Relaxed structures: Ga(010) on N-ended TaN(10−12) (tungsten carbide structure)

The metal film is strained to fit the substrate, and the learned potential PET-MAD placed it. DFT then relaxed the substrate's upper half and the film's two nearest planes, with the rest of the film rigid.

The interface (48 Ga, 35 N and 35 Ta atoms), relaxed in r2SCAN+rVV10:
118
Lattice="6.5292 0 0 -0.0443 13.0915 0 0 0 29.6585" pbc="T T F"
Ta 0.107 0.052 5.5
Ta 5.322 2.67 5.5
Ta 4.007 5.289 5.5
Ta 2.692 7.907 5.5
Ta 1.377 10.525 5.5
N 0.755 2.019 6.297
N 5.97 4.637 6.297
N 4.655 7.255 6.297
N 3.34 9.873 6.297
N 2.026 12.492 6.297
Ta 4.038 0.389 6.587
Ta 2.724 3.007 6.587
Ta 1.409 5.625 6.587
Ta 0.094 8.243 6.587
Ta 5.309 10.862 6.587
N 4.684 2.351 7.479
N 3.369 4.969 7.479
N 2.054 7.588 7.479
N 0.74 10.206 7.479
N 5.954 12.824 7.479
Ta 1.413 0.71 7.897
Ta 0.099 3.328 7.897
Ta 5.313 5.946 7.897
Ta 3.998 8.565 7.897
Ta 2.684 11.183 7.897
N 3.362 0.049 8.696
N 2.048 2.667 8.696
N 0.733 5.286 8.696
N 5.947 7.904 8.696
N 4.633 10.522 8.696
Ta 5.303 1.024 9.161
Ta 3.988 3.642 9.161
Ta 2.674 6.26 9.161
Ta 1.359 8.879 9.161
Ta 0.044 11.497 9.161
N 0.715 0.359 9.991
N 5.925 2.985 9.997
N 4.619 5.584 9.994
N 3.294 8.209 9.985
N 1.984 10.832 9.994
Ta 2.677 1.348 10.373
Ta 1.349 3.959 10.374
Ta 0.038 6.57 10.386
Ta 5.252 9.19 10.367
Ta 3.941 11.815 10.38
N 4.608 0.674 11.22
N 3.28 3.287 11.193
N 1.963 5.899 11.208
N 0.634 8.511 11.22
N 5.855 11.135 11.218
Ta 0.082 1.675 11.719
Ta 5.282 4.288 11.722
Ta 3.964 6.898 11.703
Ta 2.644 9.523 11.711
Ta 1.34 12.159 11.72
N 2.004 0.996 12.325
N 0.658 3.619 12.343
N 5.852 6.226 12.32
N 4.524 8.84 12.293
N 3.25 11.455 12.302
Ta 3.884 1.865 12.903
Ta 2.466 4.611 12.887
Ta 1.163 7.219 12.988
Ta 6.32 9.735 12.958
Ta 5.155 12.344 12.979
N 5.739 1.206 13.539
N 3.033 6.52 13.51
N 1.73 9.14 13.534
N 0.484 11.623 13.541
N 4.116 3.719 13.63
Ga 1.716 10.677 14.831
Ga 3.21 13.045 14.842
Ga 4.444 10.448 14.928
Ga 0.839 5.114 15.021
Ga 5.842 7.828 14.967
Ga 6.303 1.541 15.317
Ga 3.43 6.9 15.353
Ga 3.897 4.087 15.529
Ga 1.612 2.947 16.354
Ga 5.332 12.355 16.531
Ga 1.345 12.902 16.501
Ga 0.03 9.861 16.623
Ga 4.074 1.793 16.726
Ga 5.503 5.682 16.651
Ga 1.287 7.326 16.796
Ga 3.25 9.272 16.937
Ga 5.235 2.628 18.841
Ga 1.413 3.185 18.841
Ga 1.959 5.901 18.841
Ga 4.667 6.458 18.841
Ga 5.212 9.174 18.841
Ga 1.391 9.73 18.841
Ga 1.937 12.447 18.841
Ga 4.644 13.003 18.841
Ga 0.343 0.992 20.266
Ga 3.051 1.548 20.266
Ga 3.597 4.265 20.266
Ga 6.304 4.821 20.266
Ga 0.321 7.537 20.266
Ga 3.029 8.094 20.266
Ga 3.575 10.81 20.266
Ga 6.282 11.367 20.266
Ga 3.608 0.992 22.623
Ga 6.315 1.548 22.623
Ga 0.332 4.265 22.623
Ga 3.04 4.821 22.623
Ga 3.586 7.537 22.623
Ga 6.293 8.094 22.623
Ga 0.31 10.81 22.623
Ga 3.018 11.367 22.623
Ga 1.97 2.628 24.048
Ga 4.678 3.185 24.048
Ga 5.223 5.901 24.048
Ga 1.402 6.458 24.048
Ga 1.948 9.174 24.048
Ga 4.655 9.73 24.048
Ga 5.201 12.447 24.048
Ga 1.38 13.003 24.048

The strained film alone (48 Ga atoms), relaxed in r2SCAN+rVV10:
48
Lattice="6.5292 0 0 -0.0443 13.0915 0 0 0 29.6585" pbc="T T F"
Ga 3.295 12.714 14.994
Ga 1.112 5.064 15.072
Ga 4.976 7.614 15.066
Ga 4.093 10.192 15.067
Ga 5.077 1.598 15.528
Ga 3.407 3.597 15.529
Ga 1.14 0.116 16.34
Ga 0.84 2.741 16.254
Ga 3.302 6.074 16.356
Ga 1.909 10.71 16.387
Ga 6.261 9.467 16.469
Ga 5.401 12.034 16.613
Ga 0.674 7.01 16.79
Ga 5.592 4.673 17.063
Ga 3.21 8.558 17.234
Ga 3.058 1.618 17.41
Ga 5.235 2.628 18.841
Ga 1.413 3.185 18.841
Ga 1.959 5.901 18.841
Ga 4.667 6.458 18.841
Ga 5.212 9.174 18.841
Ga 1.391 9.73 18.841
Ga 1.937 12.447 18.841
Ga 4.644 13.003 18.841
Ga 0.343 0.992 20.266
Ga 3.051 1.548 20.266
Ga 3.597 4.265 20.266
Ga 6.304 4.821 20.266
Ga 0.321 7.537 20.266
Ga 3.029 8.094 20.266
Ga 3.575 10.81 20.266
Ga 6.282 11.367 20.266
Ga 3.608 0.992 22.623
Ga 6.315 1.548 22.623
Ga 0.332 4.265 22.623
Ga 3.04 4.821 22.623
Ga 3.586 7.537 22.623
Ga 6.293 8.094 22.623
Ga 0.31 10.81 22.623
Ga 3.018 11.367 22.623
Ga 1.97 2.628 24.048
Ga 4.678 3.185 24.048
Ga 5.223 5.901 24.048
Ga 1.402 6.458 24.048
Ga 1.948 9.174 24.048
Ga 4.655 9.73 24.048
Ga 5.201 12.447 24.048
Ga 1.38 13.003 24.048

The substrate's slab alone (35 N and 35 Ta atoms), relaxed in r2SCAN+rVV10:
70
Lattice="6.5292 0 0 -0.0443 13.0915 0 0 0 29.6585" pbc="T T F"
Ta 0.107 0.052 5.5
Ta 5.322 2.67 5.5
Ta 4.007 5.289 5.5
Ta 2.692 7.907 5.5
Ta 1.377 10.525 5.5
N 0.755 2.019 6.297
N 5.97 4.637 6.297
N 4.655 7.255 6.297
N 3.34 9.873 6.297
N 2.026 12.492 6.297
Ta 4.038 0.389 6.587
Ta 2.724 3.007 6.587
Ta 1.409 5.625 6.587
Ta 0.094 8.243 6.587
Ta 5.309 10.862 6.587
N 4.684 2.351 7.479
N 3.369 4.969 7.479
N 2.054 7.588 7.479
N 0.74 10.206 7.479
N 5.954 12.824 7.479
Ta 1.413 0.71 7.897
Ta 0.099 3.328 7.897
Ta 5.313 5.946 7.897
Ta 3.998 8.565 7.897
Ta 2.684 11.183 7.897
N 3.362 0.049 8.696
N 2.048 2.667 8.696
N 0.733 5.286 8.696
N 5.947 7.904 8.696
N 4.633 10.522 8.696
Ta 5.303 1.024 9.161
Ta 3.988 3.642 9.161
Ta 2.674 6.26 9.161
Ta 1.359 8.879 9.161
Ta 0.044 11.497 9.161
N 0.714 0.359 10.014
N 5.928 2.977 10.014
N 4.614 5.595 10.014
N 3.299 8.214 10.014
N 1.984 10.832 10.014
Ta 2.658 1.335 10.378
Ta 1.343 3.954 10.378
Ta 0.028 6.572 10.378
Ta 5.243 9.19 10.378
Ta 3.928 11.808 10.378
N 4.597 0.67 11.142
N 3.283 3.289 11.142
N 1.968 5.907 11.142
N 0.653 8.525 11.142
N 5.868 11.143 11.142
Ta 0.067 1.674 11.766
Ta 5.282 4.292 11.766
Ta 3.967 6.91 11.766
Ta 2.652 9.529 11.766
Ta 1.338 12.147 11.766
N 1.991 1 12.373
N 0.677 3.618 12.373
N 5.891 6.237 12.373
N 4.577 8.855 12.373
N 3.262 11.473 12.373
Ta 3.86 1.939 12.884
Ta 2.545 4.557 12.884
Ta 1.23 7.175 12.884
Ta 6.445 9.794 12.884
Ta 5.13 12.412 12.884
N 5.387 1.066 13.645
N 4.072 3.685 13.645
N 2.757 6.303 13.645
N 1.443 8.921 13.644
N 0.128 11.539 13.644

The strained film alone (48 Ga atoms), relaxed in r2SCAN+rVV10:
48
Lattice="6.5292 0 0 -0.0443 13.0915 0 0 0 29.6585" pbc="T T F"
Ga 0.025 0.85 16.021
Ga 3.278 4.123 16.021
Ga 0.003 7.396 16.021
Ga 3.256 10.669 16.021
Ga 4.077 0.06 16.058
Ga 0.802 3.333 16.058
Ga 4.055 6.605 16.058
Ga 0.78 9.878 16.058
Ga 2.442 1.697 17.28
Ga 4.91 2.494 17.252
Ga 5.695 4.97 17.28
Ga 1.634 5.767 17.252
Ga 2.419 8.243 17.28
Ga 4.888 9.039 17.252
Ga 5.673 11.516 17.28
Ga 1.612 12.312 17.252
Ga 5.581 1.852 19.599
Ga 1.76 2.409 19.599
Ga 2.306 5.125 19.599
Ga 5.013 5.682 19.599
Ga 5.559 8.398 19.599
Ga 1.738 8.955 19.599
Ga 2.283 11.671 19.599
Ga 4.991 12.228 19.599
Ga 0.69 0.216 21.024
Ga 3.398 0.773 21.024
Ga 3.943 3.489 21.024
Ga 0.122 4.045 21.024
Ga 0.668 6.762 21.024
Ga 3.375 7.318 21.024
Ga 3.921 10.035 21.024
Ga 0.1 10.591 21.024
Ga 3.955 0.216 23.381
Ga 0.133 0.772 23.381
Ga 0.679 3.489 23.381
Ga 3.386 4.045 23.381
Ga 3.932 6.762 23.381
Ga 0.111 7.318 23.381
Ga 0.657 10.035 23.381
Ga 3.364 10.591 23.381
Ga 2.317 1.852 24.805
Ga 5.024 2.409 24.805
Ga 5.57 5.125 24.805
Ga 1.749 5.682 24.805
Ga 2.295 8.398 24.805
Ga 5.002 8.955 24.805
Ga 5.548 11.671 24.805
Ga 1.726 12.228 24.805
